Relaxed structures from a DFT study of the gas-phase ligand exchange CrO2Cl2 + AlH3 → CrH(O)2Cl + AlH2Cl

They can include metastable forms and fragments. Learned potentials proposed many of the starting structures.

A free molecule (2 Cl, 1 Cr and 2 O atoms, singlet), relaxed in ωB97X-D3(BJ):
5
pbc="F F F"
Cr -0.09 -0.037 -0.07
Cl 0.063 -0.448 1.99
Cl 1.543 1.113 -0.739
O -1.387 0.728 -0.336
O -0.13 -1.355 -0.846

A free molecule (1 Cl, 1 Cr, 1 H and 2 O atoms, singlet), relaxed in ωB97X-D3(BJ):
5
pbc="F F F"
Cr 0.068 -0.035 -0.061
Cl 0.015 2.045 0.207
H -1.052 -0.669 0.802
O -0.323 -0.566 -1.446
O 1.292 -0.774 0.497

The products' complex (1 Al, 2 Cl, 1 Cr, 3 H and 2 O atoms, singlet), relaxed in ωB97X-D3(BJ):
9
pbc="F F F"
Cr 1.003 -0.225 0.728
Cl -2.258 1.862 -0.457
Cl -1.121 -1.128 1.098
O 1.944 -1.446 0.578
O 1.251 0.759 1.897
Al -1.366 0.003 -0.761
H -1.539 -0.871 -2.043
H 0.422 0.412 -0.678
H 1.666 0.633 -0.364

The reactants' complex (1 Al, 2 Cl, 1 Cr, 3 H and 2 O atoms, singlet), relaxed in ωB97X-D3(BJ):
9
pbc="F F F"
Cr -0.327 1.408 -0.112
Cl -0.856 2.475 1.603
Cl 0.542 2.669 -1.533
O -1.572 0.781 -0.705
O 0.676 0.268 0.268
Al 0.417 -1.771 0.135
H 0.03 -1.74 -1.415
H 1.865 -2.267 0.565
H -0.775 -1.823 1.195
